Relaxed structures from a DFT study of an adlayer of PF3 on Co(0001)

They can include metastable forms and reference structures, such as a clean host or a free molecule. Learned potentials proposed many of the starting structures, and made any amorphous part.

A slab (Co64F12P4, net moment 101.4 μB), relaxed in rev-vdW-DF2 with the first 32 atoms held:
80
Lattice="9.913 0 0 -4.9565 8.5849 0 0 0 22.5" pbc="T T F"
Co 0 1.431 6
Co 2.478 1.431 6
Co 4.957 1.431 6
Co 7.435 1.431 6
Co -1.239 3.577 6
Co 1.239 3.577 6
Co 3.717 3.577 6
Co 6.196 3.577 6
Co -2.478 5.723 6
Co 0 5.723 6
Co 2.478 5.723 6
Co 4.957 5.723 6
Co -3.717 7.87 6
Co -1.239 7.87 6
Co 1.239 7.87 6
Co 3.717 7.87 6
Co 1.239 0.715 8.001
Co 3.717 0.715 8.001
Co 6.196 0.715 8.001
Co 8.674 0.715 8.001
Co 0 2.862 8.001
Co 2.478 2.862 8.001
Co 4.957 2.862 8.001
Co 7.435 2.862 8.001
Co -1.239 5.008 8.001
Co 1.239 5.008 8.001
Co 3.717 5.008 8.001
Co 6.196 5.008 8.001
Co -2.478 7.154 8.001
Co 0 7.154 8.001
Co 2.478 7.154 8.001
Co 4.957 7.154 8.001
Co 0.011 1.424 10.032
Co 2.478 1.429 10.039
Co 4.957 1.432 10.027
Co 7.436 1.433 10.039
Co -1.245 3.568 10.043
Co 1.239 3.576 10.027
Co 3.722 3.587 10.043
Co 6.207 3.572 10.032
Co -2.477 5.725 10.027
Co 0.002 5.725 10.039
Co 2.489 5.717 10.032
Co 4.956 5.721 10.039
Co -3.712 7.88 10.043
Co -1.228 7.864 10.032
Co 1.233 7.86 10.043
Co 3.717 7.868 10.027
Co 3.73 0.721 11.955
Co 6.193 0.701 11.96
Co 8.676 0.702 11.956
Co 0.001 2.867 11.957
Co 2.49 2.871 11.96
Co 4.953 2.858 11.957
Co -1.242 4.993 11.96
Co 1.241 4.994 11.956
Co 6.208 5.013 11.955
Co -2.482 7.15 11.957
Co 2.479 7.16 11.957
Co 4.968 7.164 11.96
Co 1.251 0.727 12.072
Co 7.431 2.847 12.072
Co 3.729 5.019 12.072
Co -0.004 7.139 12.072
P 1.369 0.928 14.126
P 7.316 2.643 14.126
P 3.848 5.221 14.126
P -0.119 6.936 14.126
F 2.786 1.012 14.837
F 7.952 1.373 14.836
F 0.74 2.195 14.845
F 5.904 2.554 14.845
F 5.265 5.304 14.836
F 0.517 5.666 14.836
F 3.219 6.488 14.846
F -1.531 6.846 14.845
F -1.961 3.74 15.067
F 3.216 4.12 15.067
F 0.518 8.033 15.067
F -4.219 8.412 15.067

A slab (Co64F12P4, net moment 101.8 μB), relaxed in rev-vdW-DF2 with the first 32 atoms held:
80
Lattice="9.913 0 0 -4.9565 8.5849 0 0 0 22.5" pbc="T T F"
Co 0 1.431 6
Co 2.478 1.431 6
Co 4.957 1.431 6
Co 7.435 1.431 6
Co -1.239 3.577 6
Co 1.239 3.577 6
Co 3.717 3.577 6
Co 6.196 3.577 6
Co -2.478 5.723 6
Co 0 5.723 6
Co 2.478 5.723 6
Co 4.957 5.723 6
Co -3.717 7.87 6
Co -1.239 7.87 6
Co 1.239 7.87 6
Co 3.717 7.87 6
Co 1.239 0.715 8.001
Co 3.717 0.715 8.001
Co 6.196 0.715 8.001
Co 8.674 0.715 8.001
Co 0 2.862 8.001
Co 2.478 2.862 8.001
Co 4.957 2.862 8.001
Co 7.435 2.862 8.001
Co -1.239 5.008 8.001
Co 1.239 5.008 8.001
Co 3.717 5.008 8.001
Co 6.196 5.008 8.001
Co -2.478 7.154 8.001
Co 0 7.154 8.001
Co 2.478 7.154 8.001
Co 4.957 7.154 8.001
Co 0.001 1.43 10.024
Co 2.477 1.44 10.044
Co 4.957 1.43 10.024
Co 7.438 1.429 10.038
Co -1.244 3.576 10.039
Co 1.241 3.579 10.037
Co 3.716 3.572 10.04
Co 6.205 3.569 10.044
Co -2.477 5.722 10.024
Co -0.002 5.733 10.044
Co 2.479 5.722 10.024
Co 4.959 5.721 10.038
Co -3.723 7.869 10.04
Co -1.237 7.871 10.037
Co 1.237 7.865 10.04
Co 3.727 7.861 10.044
Co 1.238 0.714 11.961
Co 3.708 0.731 11.961
Co 6.195 0.713 11.956
Co 8.684 0.697 11.961
Co -0.001 2.859 11.954
Co 4.957 2.858 11.96
Co -1.24 5.007 11.961
Co 1.229 5.023 11.961
Co 3.716 5.006 11.956
Co 6.205 4.989 11.961
Co -2.479 7.152 11.954
Co 2.478 7.151 11.96
Co 7.445 2.842 12.071
Co 2.467 2.879 12.07
Co 4.967 7.135 12.071
Co -0.011 7.171 12.07
P 7.583 2.582 14.118
P 2.335 3.13 14.117
P 5.11 6.875 14.117
P -0.147 7.419 14.117
F 4.05 0.102 14.716
F 8.357 1.32 14.712
F 1.538 4.375 14.716
F 5.881 5.611 14.71
F 1.648 2.03 15.018
F 6.276 2.417 14.991
F 3.643 3.319 14.985
F -1.617 3.667 15.017
F -0.876 6.339 15.009
F 3.806 6.716 14.995
F 1.16 7.562 14.994
F -4.084 7.958 15.013

A slab (Co64F15P5, net moment 100.8 μB), relaxed in rev-vdW-DF2 with the first 32 atoms held:
84
Lattice="9.913 0 0 -4.9565 8.5849 0 0 0 22.5" pbc="T T F"
Co 0 1.431 6
Co 2.478 1.431 6
Co 4.957 1.431 6
Co 7.435 1.431 6
Co -1.239 3.577 6
Co 1.239 3.577 6
Co 3.717 3.577 6
Co 6.196 3.577 6
Co -2.478 5.723 6
Co 0 5.723 6
Co 2.478 5.723 6
Co 4.957 5.723 6
Co -3.717 7.87 6
Co -1.239 7.87 6
Co 1.239 7.87 6
Co 3.717 7.87 6
Co 1.239 0.715 8.001
Co 3.717 0.715 8.001
Co 6.196 0.715 8.001
Co 8.674 0.715 8.001
Co 0 2.862 8.001
Co 2.478 2.862 8.001
Co 4.957 2.862 8.001
Co 7.435 2.862 8.001
Co -1.239 5.008 8.001
Co 1.239 5.008 8.001
Co 3.717 5.008 8.001
Co 6.196 5.008 8.001
Co -2.478 7.154 8.001
Co 0 7.154 8.001
Co 2.478 7.154 8.001
Co 4.957 7.154 8.001
Co 2.473 1.42 10.034
Co 7.442 1.426 10.016
Co 4.959 1.453 10.044
Co -1.227 3.572 10.04
Co 1.225 3.568 10.042
Co 3.726 3.569 10.042
Co 6.181 3.573 10.037
Co -2.484 5.726 10.016
Co -0.002 5.735 10.027
Co 2.477 5.716 10.011
Co 4.956 5.731 10.021
Co -3.73 7.877 10.047
Co -1.229 7.863 10.036
Co 1.23 7.871 10.028
Co 3.726 7.875 10.019
Co 0.017 1.445 10.06
Co 3.754 0.711 11.944
Co 6.21 0.718 11.949
Co 8.681 0.709 11.944
Co 7.412 2.846 11.931
Co 2.478 2.882 11.934
Co -1.262 5.025 11.938
Co 1.246 5.004 11.937
Co 3.709 5.008 11.941
Co 6.196 5.013 11.938
Co -2.476 7.153 11.949
Co 2.485 7.164 11.929
Co 4.936 7.131 12.04
Co 1.274 0.69 12.07
Co -0.052 2.876 12.135
Co 4.959 2.885 12.142
Co 0.022 7.156 12.065
P 1.924 1.119 13.978
P -0.646 3.235 14.125
P 0.435 6.936 14.087
P 4.712 6.968 14.079
F 2.217 2.673 14.248
P 5.202 3 14.235
F -1.407 4.616 14.395
F 3.307 0.606 14.588
F 1.176 5.6 14.56
F 3.879 5.781 14.72
F 8.223 2.236 14.765
F 6.207 4.103 14.757
F 1.418 7.914 14.834
F 4.003 8.111 14.898
F 5.799 1.742 14.967
F -3.916 6.808 14.992
F -0.683 6.923 15.195
F 1.122 0.894 15.319
F 4.142 3.307 15.36
F 0.218 3.357 15.44

A slab (Co64F15P5, net moment 100.8 μB), relaxed in rev-vdW-DF2 with the first 32 atoms held:
84
Lattice="9.913 0 0 -4.9565 8.5849 0 0 0 22.5" pbc="T T F"
Co 0 1.431 6
Co 2.478 1.431 6
Co 4.957 1.431 6
Co 7.435 1.431 6
Co -1.239 3.577 6
Co 1.239 3.577 6
Co 3.717 3.577 6
Co 6.196 3.577 6
Co -2.478 5.723 6
Co 0 5.723 6
Co 2.478 5.723 6
Co 4.957 5.723 6
Co -3.717 7.87 6
Co -1.239 7.87 6
Co 1.239 7.87 6
Co 3.717 7.87 6
Co 1.239 0.715 8.001
Co 3.717 0.715 8.001
Co 6.196 0.715 8.001
Co 8.674 0.715 8.001
Co 0 2.862 8.001
Co 2.478 2.862 8.001
Co 4.957 2.862 8.001
Co 7.435 2.862 8.001
Co -1.239 5.008 8.001
Co 1.239 5.008 8.001
Co 3.717 5.008 8.001
Co 6.196 5.008 8.001
Co -2.478 7.154 8.001
Co 0 7.154 8.001
Co 2.478 7.154 8.001
Co 4.957 7.154 8.001
Co 2.471 1.422 10.037
Co 4.957 1.446 10.028
Co 7.442 1.423 10.013
Co -1.222 3.577 10.039
Co 1.231 3.57 10.049
Co 3.726 3.569 10.043
Co 6.186 3.575 10.027
Co -2.485 5.729 10.018
Co -0.002 5.739 10.031
Co 2.477 5.715 10.017
Co 4.954 5.734 10.026
Co -1.232 7.862 10.035
Co 1.23 7.866 10.03
Co 3.726 7.874 10.026
Co 0.015 1.45 10.063
Co -3.735 7.881 10.06
Co 3.744 0.713 11.938
Co 6.212 0.709 11.934
Co 8.687 0.713 11.948
Co 7.439 2.848 11.919
Co -1.255 5.036 11.94
Co 1.24 5.008 11.948
Co 3.701 4.998 11.947
Co 6.198 5.013 11.935
Co 2.48 7.16 11.936
Co 2.483 2.879 11.953
Co -2.483 7.156 11.953
Co 1.27 0.712 12.078
Co 4.97 2.866 12.089
Co 4.933 7.128 12.064
Co 0.016 7.162 12.083
Co -0.039 2.887 12.153
P 1.847 1.041 14.034
P 5.465 2.901 14.112
P -0.446 3.438 14.133
P 4.607 6.892 14.093
P 0.325 7.206 14.14
F -1.616 4.49 14.39
F 6.769 2.088 14.51
F 2.325 2.506 14.457
F 3.089 0.278 14.654
F 3.855 5.62 14.672
F 1.561 6.428 14.732
F 5.907 4.251 14.801
F 3.762 7.973 14.88
F 0.651 8.551 14.894
F 0.617 4.181 15.029
F 5.846 6.826 15.071
F -0.738 6.68 15.174
F 0.95 0.818 15.309
F -0.886 2.425 15.251
F 4.598 2.412 15.329

A slab (Co64F15P5, net moment 100.7 μB), relaxed in rev-vdW-DF2 with the first 32 atoms held:
84
Lattice="9.913 0 0 -4.9565 8.5849 0 0 0 22.5" pbc="T T F"
Co 0 1.431 6
Co 2.478 1.431 6
Co 4.957 1.431 6
Co 7.435 1.431 6
Co -1.239 3.577 6
Co 1.239 3.577 6
Co 3.717 3.577 6
Co 6.196 3.577 6
Co -2.478 5.723 6
Co 0 5.723 6
Co 2.478 5.723 6
Co 4.957 5.723 6
Co -3.717 7.87 6
Co -1.239 7.87 6
Co 1.239 7.87 6
Co 3.717 7.87 6
Co 1.239 0.715 8.001
Co 3.717 0.715 8.001
Co 6.196 0.715 8.001
Co 8.674 0.715 8.001
Co 0 2.862 8.001
Co 2.478 2.862 8.001
Co 4.957 2.862 8.001
Co 7.435 2.862 8.001
Co -1.239 5.008 8.001
Co 1.239 5.008 8.001
Co 3.717 5.008 8.001
Co 6.196 5.008 8.001
Co -2.478 7.154 8.001
Co 0 7.154 8.001
Co 2.478 7.154 8.001
Co 4.957 7.154 8.001
Co -0.01 1.424 10.028
Co 2.498 1.429 10.036
Co 4.955 1.423 10.048
Co -1.25 3.569 10.028
Co 1.235 3.574 10.016
Co 3.717 3.591 10.033
Co 6.202 3.563 10.03
Co -2.479 5.725 10.009
Co -0.004 5.73 10.025
Co 2.486 5.723 10.029
Co 4.946 5.716 10.023
Co -3.712 7.86 10.006
Co 1.231 7.871 10.043
Co 3.708 7.888 10.038
Co 7.451 1.434 10.087
Co -1.223 7.89 10.052
Co 1.252 0.7 11.91
Co -0.014 2.861 11.932
Co 2.458 2.88 11.941
Co 4.951 2.861 11.948
Co -1.252 4.992 11.939
Co 1.225 4.995 11.934
Co 6.192 5.021 11.932
Co -2.482 7.147 11.931
Co 4.966 7.142 11.924
Co 6.196 0.709 11.979
Co 2.463 7.167 11.951
Co 3.699 0.731 12.127
Co 8.71 0.698 12.131
Co 7.407 2.887 12.094
Co 3.721 5.013 12.064
Co -0.008 7.116 12.051
P 9.389 0.644 14.114
P 3.433 1.346 14.105
P 7.244 3.255 14.13
P 3.682 5.495 14.078
P -0.18 6.733 14.078
F 2.299 2.443 14.372
F -4.1 8.492 14.423
F 2.618 6.607 14.489
F 6.078 4.129 14.733
F 0.448 5.436 14.738
F -1.621 6.586 14.721
F -0.114 1.997 14.825
F 4.593 2.111 14.846
F 4.899 6.219 14.779
F -1.546 3.989 14.947
F 7.072 2.035 15.12
F 0.403 7.769 15.122
F 3.358 4.526 15.273
F 8.623 0.051 15.351
F 3.064 0.459 15.352

A slab (Co64F18P6, net moment 101 μB), relaxed in rev-vdW-DF2 with the first 32 atoms held:
88
Lattice="9.913 0 0 -4.9565 8.5849 0 0 0 22.5" pbc="T T F"
Co 0 1.431 6
Co 2.478 1.431 6
Co 4.957 1.431 6
Co 7.435 1.431 6
Co -1.239 3.577 6
Co 1.239 3.577 6
Co 3.717 3.577 6
Co 6.196 3.577 6
Co -2.478 5.723 6
Co 0 5.723 6
Co 2.478 5.723 6
Co 4.957 5.723 6
Co -3.717 7.87 6
Co -1.239 7.87 6
Co 1.239 7.87 6
Co 3.717 7.87 6
Co 1.239 0.715 8.001
Co 3.717 0.715 8.001
Co 6.196 0.715 8.001
Co 8.674 0.715 8.001
Co 0 2.862 8.001
Co 2.478 2.862 8.001
Co 4.957 2.862 8.001
Co 7.435 2.862 8.001
Co -1.239 5.008 8.001
Co 1.239 5.008 8.001
Co 3.717 5.008 8.001
Co 6.196 5.008 8.001
Co -2.478 7.154 8.001
Co 0 7.154 8.001
Co 2.478 7.154 8.001
Co 4.957 7.154 8.001
Co 4.954 1.411 10.033
Co 7.451 1.429 10.043
Co -1.242 3.6 10.031
Co 1.241 3.57 10.015
Co 3.714 3.563 10.005
Co 6.193 3.57 10.003
Co -2.474 5.73 10.023
Co -0.016 5.717 10.046
Co 2.476 5.734 10.034
Co 4.95 5.736 9.999
Co 1.265 7.846 10.05
Co -3.717 7.883 10.017
Co -1.229 7.885 10.045
Co -0.014 1.423 10.053
Co 2.502 1.427 10.058
Co 3.699 7.898 10.078
Co 6.236 0.687 11.939
Co 4.963 2.83 11.918
Co -0.028 2.896 11.938
Co 7.417 2.876 11.937
Co 3.744 4.959 11.905
Co 6.163 5.009 11.904
Co -2.499 7.182 11.937
Co 4.971 7.182 11.934
Co 1.238 0.72 11.957
Co 2.458 2.89 12.006
Co 1.21 5.008 11.951
Co 0.031 7.137 11.961
Co 3.76 0.689 12.135
Co -1.294 5.039 12.088
Co 2.532 7.08 12.13
Co 8.666 0.773 12.2
P 1.956 2.721 13.991
P -2.036 5.377 14.015
P 3.163 6.403 14.028
P 4.312 0.438 14.158
F 3.906 4.982 14.231
P 8.34 1.161 14.271
F 1.474 1.251 14.384
F -2.519 6.857 14.438
F 6.527 4.714 14.539
F 0.183 7.712 14.53
F 7.675 2.559 14.62
F 5.244 1.582 14.735
F 0.746 3.511 14.651
F 4.305 7.167 14.845
F 7.3 0.261 15.056
F 2.921 2.918 15.222
F 2.159 6.163 15.222
F -1.174 5.128 15.308
F 3.435 0.341 15.469
F -0.572 1.202 15.488
F 5.732 5.96 17.232
P -3.611 7.369 17.722
F -2.075 6.95 17.796
F -3.95 7.202 19.269

A slab (Co64F18P6, net moment 100.4 μB), relaxed in rev-vdW-DF2 with the first 32 atoms held:
88
Lattice="9.913 0 0 -4.9565 8.5849 0 0 0 22.5" pbc="T T F"
Co 0 1.431 6
Co 2.478 1.431 6
Co 4.957 1.431 6
Co 7.435 1.431 6
Co -1.239 3.577 6
Co 1.239 3.577 6
Co 3.717 3.577 6
Co 6.196 3.577 6
Co -2.478 5.723 6
Co 0 5.723 6
Co 2.478 5.723 6
Co 4.957 5.723 6
Co -3.717 7.87 6
Co -1.239 7.87 6
Co 1.239 7.87 6
Co 3.717 7.87 6
Co 1.239 0.715 8.001
Co 3.717 0.715 8.001
Co 6.196 0.715 8.001
Co 8.674 0.715 8.001
Co 0 2.862 8.001
Co 2.478 2.862 8.001
Co 4.957 2.862 8.001
Co 7.435 2.862 8.001
Co -1.239 5.008 8.001
Co 1.239 5.008 8.001
Co 3.717 5.008 8.001
Co 6.196 5.008 8.001
Co -2.478 7.154 8.001
Co 0 7.154 8.001
Co 2.478 7.154 8.001
Co 4.957 7.154 8.001
Co 0.024 1.439 10.044
Co 2.475 1.433 10.038
Co 4.959 1.432 10.036
Co 7.421 1.421 10.025
Co -1.221 3.57 10.019
Co 1.231 3.574 10.03
Co 6.193 3.585 10.019
Co -2.491 5.708 10.012
Co 0 5.74 10.025
Co 2.494 5.716 10.047
Co -3.721 7.884 10.024
Co -1.227 7.867 10.021
Co 1.219 7.882 10.05
Co 3.714 7.868 9.997
Co 3.715 3.596 10.056
Co 4.943 5.701 10.051
Co 3.721 0.725 11.941
Co 8.695 0.701 11.905
Co 4.94 2.864 11.947
Co 7.447 2.869 11.902
Co -1.236 5.001 11.927
Co 1.229 5.01 11.927
Co -2.473 7.129 11.89
Co 4.926 7.146 11.915
Co 2.479 7.178 11.928
Co 2.491 2.864 11.952
Co 6.211 5.005 12.029
Co 1.258 0.698 12.103
Co 6.194 0.729 12.098
Co -0.009 2.872 12.055
Co -0.005 7.127 12.067
Co 3.696 5.043 12.215
P -3.597 8.502 14.033
P 6.762 1.128 14.06
P 0.256 2.812 14.133
P 6.108 4.739 14.095
P -0.157 7.315 14.148
F 7.605 2.489 14.199
P 3.06 5.244 14.226
F -2.78 7.111 14.152
F 1.455 5.222 14.286
F 5.335 3.409 14.511
F 4.064 0.074 14.593
F 1.787 2.731 14.554
F 5 7.859 14.568
F 7.889 0.243 14.663
F -2.539 4.6 15.004
F -0.195 1.669 15.131
F -0.858 6.307 15.12
F 3.176 6.52 15.109
F -0.217 3.907 15.15
F 5.402 5.614 15.211
F 1.025 7.498 15.174
F 1.869 0.416 15.439
F 6.005 1.352 15.426
F 3.269 4.269 15.448

A slab (Co64F18P6, net moment 101.1 μB), relaxed in rev-vdW-DF2 with the first 32 atoms held:
88
Lattice="9.913 0 0 -4.9565 8.5849 0 0 0 22.5" pbc="T T F"
Co 0 1.431 6
Co 2.478 1.431 6
Co 4.957 1.431 6
Co 7.435 1.431 6
Co -1.239 3.577 6
Co 1.239 3.577 6
Co 3.717 3.577 6
Co 6.196 3.577 6
Co -2.478 5.723 6
Co 0 5.723 6
Co 2.478 5.723 6
Co 4.957 5.723 6
Co -3.717 7.87 6
Co -1.239 7.87 6
Co 1.239 7.87 6
Co 3.717 7.87 6
Co 1.239 0.715 8.001
Co 3.717 0.715 8.001
Co 6.196 0.715 8.001
Co 8.674 0.715 8.001
Co 0 2.862 8.001
Co 2.478 2.862 8.001
Co 4.957 2.862 8.001
Co 7.435 2.862 8.001
Co -1.239 5.008 8.001
Co 1.239 5.008 8.001
Co 3.717 5.008 8.001
Co 6.196 5.008 8.001
Co -2.478 7.154 8.001
Co 0 7.154 8.001
Co 2.478 7.154 8.001
Co 4.957 7.154 8.001
Co 0.008 1.442 10.012
Co 4.95 1.419 10.042
Co 7.442 1.442 10.031
Co 1.254 3.576 10.034
Co 3.714 3.569 10.036
Co 6.212 3.555 10.034
Co -2.479 5.727 10.029
Co -0.028 5.706 10.048
Co 2.47 5.734 10.025
Co 4.954 5.72 10
Co -3.719 7.889 10.008
Co -1.234 7.892 10.046
Co 1.255 7.857 10.031
Co 3.713 7.868 10.013
Co 2.512 1.442 10.08
Co -1.255 3.6 10.061
Co 1.25 0.736 11.943
Co 6.218 0.71 11.937
Co 8.71 0.688 11.925
Co 4.955 2.85 11.947
Co 0.005 2.902 11.936
Co 3.719 4.991 11.927
Co 6.143 4.981 11.916
Co 0.015 7.134 11.933
Co -2.521 7.193 11.929
Co 4.968 7.154 11.911
Co 1.217 5.011 11.951
Co 7.456 2.808 12.101
Co 2.458 2.905 12.108
Co -1.339 5.065 12.125
Co 2.526 7.145 12.053
Co 3.756 0.694 12.17
P 8.176 2.346 14.02
P -2.26 5.527 14.012
P 4.428 0.194 14.113
P 2.687 6.62 14.057
P 2.422 2.689 14.192
F -0.078 7.255 14.337
F 8.741 0.9 14.41
F -2.798 6.993 14.424
F -0.42 3.102 14.506
F 6.315 4.796 14.492
F 1.579 5.594 14.531
F 5.793 0.827 14.615
F 3.942 5.811 14.613
F 1.734 1.323 14.662
F 3.872 2.671 14.873
F 2.558 7.552 15.324
F 7.383 2.577 15.361
F 1.819 3.484 15.406
F -1.468 5.304 15.362
F 3.734 0.237 15.534
F -0.17 1.228 17.238
P -4.555 8.323 17.227
F 1.78 0.039 17.964
F 4.553 7.781 18.488

A slab (Co64F18P6, net moment 101 μB), relaxed in rev-vdW-DF2 with the first 32 atoms held:
88
Lattice="9.913 0 0 -4.9565 8.5849 0 0 0 22.5" pbc="T T F"
Co 0 1.431 6
Co 2.478 1.431 6
Co 4.957 1.431 6
Co 7.435 1.431 6
Co -1.239 3.577 6
Co 1.239 3.577 6
Co 3.717 3.577 6
Co 6.196 3.577 6
Co -2.478 5.723 6
Co 0 5.723 6
Co 2.478 5.723 6
Co 4.957 5.723 6
Co -3.717 7.87 6
Co -1.239 7.87 6
Co 1.239 7.87 6
Co 3.717 7.87 6
Co 1.239 0.715 8.001
Co 3.717 0.715 8.001
Co 6.196 0.715 8.001
Co 8.674 0.715 8.001
Co 0 2.862 8.001
Co 2.478 2.862 8.001
Co 4.957 2.862 8.001
Co 7.435 2.862 8.001
Co -1.239 5.008 8.001
Co 1.239 5.008 8.001
Co 3.717 5.008 8.001
Co 6.196 5.008 8.001
Co -2.478 7.154 8.001
Co 0 7.154 8.001
Co 2.478 7.154 8.001
Co 4.957 7.154 8.001
Co 0.003 1.442 10.011
Co 4.95 1.419 10.039
Co 7.437 1.447 10.031
Co 1.244 3.574 10.031
Co 3.716 3.57 10.028
Co 6.209 3.56 10.034
Co -2.478 5.727 10.027
Co 2.468 5.733 10.031
Co 4.95 5.72 10.001
Co -3.717 7.889 9.999
Co -1.224 7.89 10.044
Co 1.26 7.852 10.045
Co 3.708 7.869 10.019
Co 2.512 1.434 10.064
Co -1.259 3.599 10.071
Co -0.025 5.71 10.056
Co 1.243 0.743 11.936
Co 6.216 0.706 11.941
Co 8.694 0.71 11.926
Co 4.952 2.845 11.946
Co 3.714 4.985 11.928
Co 6.146 4.987 11.913
Co -2.509 7.204 11.914
Co 4.979 7.174 11.9
Co -0.014 2.892 11.951
Co 1.213 5.01 11.958
Co 0.031 7.131 11.958
Co 7.436 2.813 12.12
Co 2.46 2.882 12.054
Co -1.317 5.063 12.124
Co 2.529 7.138 12.087
Co 3.761 0.696 12.164
P -2.227 5.603 13.971
P 3.246 6.843 14.031
P 4.374 0.233 14.124
P 7.896 2.426 14.131
P 2.269 2.927 14.111
F -2.7 7.103 14.331
F 6.255 5.009 14.388
F -0.033 7.336 14.434
F 3.709 5.387 14.489
F 4.607 7.523 14.524
F 8.189 0.97 14.672
F -0.665 3.039 14.675
F 5.621 0.969 14.752
F 1.494 1.743 14.826
F 1.543 4.119 14.857
F 3.556 2.907 15.033
F 2.403 7.142 15.328
F 3.515 0.319 15.446
F 7.027 2.876 15.366
F -1.525 5.365 15.365
F -0.469 1.197 17.356
P 0.802 0.283 17.665
F 1.85 1.46 17.896
F -4.479 8.571 19.194
